Relaxed point defects in Ga3AlO6 (P-1)

Each is one defect in a periodic cell, named by the atoms that it adds and removes. Nearby atoms may have rearranged, and its site needn't be the most stable one. Unless it was free, the lattice is the bulk crystal's, which may come from another functional.

One interstitial Zn atom (Al10Ga30O60Zn, charge +2), loosely relaxed in r2SCAN:
101
Lattice="4.5004 7.4543 5.6025 7.4972 -4.6652 5.5853 9.0047 -1.3901 -5.5928" pbc="T T T"
O 7.509 -1.07 -4.299
O 12.097 -2.497 -2.148
Ga 6.011 0.665 -1.652
Ga 8.965 0.697 -1.649
O 10.413 -0.398 -1.369
O 4.48 -0.304 -1.419
Ga 12.044 0.3 -1.421
O 7.502 -0.363 -1.341
Ga 10.481 -2.273 -1.064
Al 7.502 -2.193 -1
Al 13.57 -2.245 -0.991
Ga 11.996 4.208 -0.803
O 11.955 1.971 -0.466
O 9.076 2.072 -0.394
O 13.537 -4.008 -0.341
O 5.977 2.004 -0.338
O 8.959 -2.051 0.341
O 6.037 -1.992 0.31
O 12.055 -1.983 0.326
O 10.471 4.045 0.346
O 13.528 4.087 0.33
O 15.007 -2.07 0.362
Al 15.014 -3.882 1.009
Al 4.544 2.12 0.978
Al 10.478 2.172 0.973
Ga 13.508 2.189 1.034
Ga 12.016 -3.852 1.062
Ga 7.509 2.195 1.053
O 4.533 0.304 1.294
O 10.5 0.338 1.295
O 1.525 0.257 1.371
O 7.536 0.309 1.388
O 13.468 0.302 1.357
Ga 3.05 -0.727 1.643
Ga 14.969 -0.718 1.638
Ga 6.026 -0.693 1.656
Ga 9.03 -0.726 1.659
Ga 11.966 -0.705 1.695
Ga 10.516 5.38 1.703
Ga 13.507 5.391 1.705
O 7.571 -3.491 2.12
O 10.45 -3.466 2.14
O 11.929 2.54 2.084
O 9.072 2.553 2.139
O 16.476 -3.55 2.154
O 13.585 -3.519 2.166
O 5.936 2.527 2.159
O 15.035 2.585 2.158
O 3.088 2.27 2.262
Zn 2.953 3.909 3.04
O 5.98 -1.214 3.416
O 15.067 -1.134 3.42
O 17.968 -0.994 3.35
O 7.413 4.916 3.405
O 13.418 4.854 3.434
O 4.489 5.05 3.379
O 11.939 -1.165 3.459
O 9.083 -1.149 3.458
O 10.556 4.886 3.451
Ga 7.543 -3.899 3.887
Ga 10.485 -3.935 3.918
Ga 6.042 2.111 3.938
Ga 9.046 2.092 3.913
Ga 11.984 2.139 3.887
Ga 14.995 2.059 3.923
Ga 17.929 2.19 3.899
O 7.537 1.091 4.222
O 13.467 1.087 4.192
O 16.508 1.061 4.243
O 4.651 0.959 4.308
O 10.529 1.055 4.255
Ga 7.511 -0.796 4.538
Ga 13.504 -0.802 4.533
Ga 8.98 5.268 4.528
Al 10.516 -0.783 4.613
Al 16.481 -0.765 4.571
Al 6.012 5.308 4.569
O 8.933 3.409 5.238
O 12.038 3.436 5.228
O 5.978 3.483 5.2
O 7.492 -2.649 5.262
O 10.544 -2.626 5.272
O 14.983 3.386 5.252
O 15.04 -0.607 5.911
O 7.439 5.423 5.916
O 11.935 -0.657 6.006
O 9.087 -0.608 5.996
Ga 8.985 -2.546 6.6
Al 7.452 3.633 6.565
Al 13.511 3.616 6.581
Ga 10.492 3.65 6.626
O 7.384 1.805 6.873
O 10.49 1.771 6.929
O 13.551 1.794 6.888
O 16.52 1.709 6.971
Ga 12.047 0.842 7.115
Ga 8.911 0.89 7.104
Ga 15.007 0.722 7.228
O 8.895 3.974 7.708
O 10.478 2.642 9.743
O 13.494 2.468 9.825

One interstitial Zn atom (Al10Ga30O60Zn), loosely relaxed in r2SCAN:
101
Lattice="4.5004 7.4543 5.6025 7.4972 -4.6652 5.5853 9.0047 -1.3901 -5.5928" pbc="T T T"
O 7.437 -1.048 -4.305
O 8.838 -2.347 -2.169
O 12.036 -2.553 -2.126
Ga 5.965 0.668 -1.658
Ga 12.016 0.649 -1.637
Ga 8.981 0.735 -1.637
O 4.462 -0.322 -1.366
O 10.476 -0.312 -1.375
O 13.514 -0.366 -1.316
O 7.482 -0.263 -1.248
Ga 10.518 -2.178 -0.968
Al 13.492 -2.197 -0.974
Ga 11.96 3.871 -1.002
Al 7.425 -2.022 -0.862
O 13.515 -4.019 -0.35
O 11.962 1.991 -0.356
O 5.932 1.939 -0.287
O 9.063 2.041 -0.327
O 10.43 4.042 0.324
O 14.954 -2.06 0.362
O 5.999 -1.952 0.385
O 8.944 -1.995 0.382
O 12.046 -1.973 0.373
O 13.559 4.077 0.358
Al 14.965 -3.877 0.992
Ga 13.54 2.148 0.985
Al 4.463 2.155 1.031
Al 10.474 2.187 0.992
Ga 11.974 -3.863 1.071
Ga 7.519 2.199 1.11
O 1.539 0.289 1.396
O 4.456 0.337 1.368
O 7.512 0.319 1.444
O 13.521 0.282 1.402
O 10.498 0.354 1.351
Ga 13.474 5.48 1.584
Ga 3.014 -0.777 1.676
Ga 9.026 -0.684 1.716
Ga 11.988 -0.659 1.724
Ga 15.04 -0.721 1.667
Ga 5.97 -0.634 1.703
Ga 10.482 5.334 1.67
O 11.906 2.649 2.003
O 15.147 2.451 2.066
O 16.415 -3.592 2.156
O 7.547 -3.516 2.198
O 10.402 -3.548 2.205
O 13.54 -3.54 2.166
O 3.048 2.541 2.199
O 5.914 2.541 2.165
O 9.08 2.558 2.194
O 9.01 -1.27 3.448
O 11.899 -1.322 3.431
O 15.124 -1.305 3.407
O 5.914 -1.166 3.447
O 17.942 -1.136 3.41
Ga 12.865 3.219 3.442
O 7.408 4.931 3.401
O 4.544 4.861 3.543
O 10.59 4.973 3.478
Ga 9.075 2.02 3.944
Ga 5.995 2.063 3.933
Ga 14.856 2.059 3.908
Ga 7.471 -4 3.957
Ga 10.44 -3.992 3.971
Ga 17.901 2.09 3.958
O 10.428 0.864 4.221
O 7.506 1.062 4.186
O 19.444 1.082 4.172
O 13.55 0.765 4.254
O 16.416 1.053 4.253
Ga 13.532 -1.006 4.49
Ga 8.969 5.239 4.52
Al 10.454 -0.906 4.578
Ga 7.475 -0.825 4.56
Al 16.491 -0.786 4.58
Al 6.015 5.255 4.624
Zn 11.991 1.532 5.012
O 6.058 3.417 5.201
O 8.993 3.382 5.245
O 7.426 -2.696 5.278
O 10.509 -2.672 5.281
O 12.008 3.536 5.32
O 14.989 3.432 5.369
O 9.002 -0.667 5.947
O 7.479 5.387 5.928
O 11.906 -0.69 5.986
O 15.07 -0.674 5.954
Al 7.526 3.523 6.553
Ga 8.988 -2.487 6.676
Ga 10.493 3.627 6.706
Al 13.491 3.627 6.66
O 7.522 1.689 6.871
O 10.581 1.651 6.906
O 13.402 1.704 6.885
O 16.482 1.689 7.004
Ga 9.016 0.693 7.227
Ga 14.953 0.709 7.195
Ga 12.011 0.534 7.39
O 8.932 3.899 7.751
O 13.461 2.415 9.875

One interstitial Zn atom (Al10Ga30O60Zn, charge +1, atomic moments summing to 0.7 μB), loosely relaxed in r2SCAN:
101
Lattice="4.5004 7.4543 5.6025 7.4972 -4.6652 5.5853 9.0047 -1.3901 -5.5928" pbc="T T T"
O 7.502 -1.077 -4.31
O 12.098 -2.52 -2.166
Ga 6.015 0.656 -1.67
Ga 8.968 0.693 -1.664
O 7.505 -0.375 -1.358
O 10.408 -0.415 -1.387
O 4.483 -0.316 -1.439
Ga 12.04 0.295 -1.445
Ga 10.482 -2.286 -1.085
Al 13.568 -2.258 -1.007
Al 7.505 -2.203 -1.015
Ga 11.995 4.199 -0.814
O 11.955 1.958 -0.462
O 13.535 -4.021 -0.357
O 5.978 1.989 -0.354
O 9.07 2.063 -0.402
O 8.959 -2.062 0.322
O 15.001 -2.083 0.344
O 6.04 -2.001 0.293
O 12.055 -1.996 0.306
O 10.459 4.037 0.339
O 13.536 4.084 0.32
Ga 12.013 -3.865 1.041
Al 15.011 -3.892 0.989
Al 4.54 2.112 0.959
Ga 7.509 2.186 1.04
Al 10.478 2.166 0.959
Ga 13.507 2.183 1.015
O 4.535 0.292 1.274
O 10.499 0.333 1.278
O 13.478 0.294 1.34
O 1.524 0.252 1.361
O 7.536 0.296 1.371
Ga 3.049 -0.735 1.629
Ga 6.026 -0.706 1.641
Ga 9.033 -0.737 1.639
Ga 14.982 -0.726 1.618
Ga 11.971 -0.708 1.669
Ga 10.509 5.368 1.689
Ga 13.503 5.386 1.691
O 16.465 -3.559 2.138
O 7.574 -3.494 2.106
O 10.447 -3.48 2.118
O 13.582 -3.53 2.147
O 5.934 2.518 2.135
O 9.073 2.543 2.128
O 11.928 2.534 2.073
O 15.04 2.574 2.136
O 3.089 2.257 2.237
Zn 2.964 3.905 3.05
O 17.937 -1.004 3.346
O 5.976 -1.233 3.399
O 9.082 -1.167 3.434
O 11.933 -1.182 3.43
O 15.06 -1.143 3.404
O 13.415 4.839 3.417
O 7.418 4.907 3.388
O 10.559 4.877 3.438
O 4.521 5.05 3.374
Ga 7.547 -3.917 3.872
Ga 10.49 -3.941 3.897
Ga 6.032 2.104 3.916
Ga 9.041 2.074 3.9
Ga 11.98 2.131 3.875
Ga 14.989 2.051 3.9
Ga 17.926 2.179 3.876
O 10.527 1.04 4.238
O 7.527 1.077 4.193
O 13.463 1.076 4.169
O 16.501 1.058 4.233
O 4.649 0.941 4.287
Ga 7.511 -0.811 4.519
Ga 13.495 -0.816 4.509
Ga 8.981 5.254 4.51
Al 10.513 -0.799 4.59
Al 16.475 -0.772 4.557
Al 6.018 5.3 4.554
O 7.487 -2.666 5.248
O 10.548 -2.638 5.249
O 8.932 3.399 5.22
O 12.039 3.43 5.213
O 14.978 3.374 5.235
O 5.984 3.473 5.183
O 15.036 -0.617 5.892
O 7.442 5.415 5.9
O 11.941 -0.674 5.965
O 9.076 -0.624 5.952
Al 7.456 3.619 6.544
Ga 8.986 -2.546 6.59
Ga 10.494 3.639 6.61
Al 13.507 3.603 6.563
O 7.399 1.793 6.848
O 10.49 1.766 6.911
O 13.538 1.783 6.864
O 16.512 1.7 6.96
Ga 12.037 0.809 7.105
Ga 8.921 0.854 7.099
Ga 14.994 0.713 7.208
O 8.894 3.973 7.688
O 10.475 2.636 9.725
O 13.504 2.462 9.815
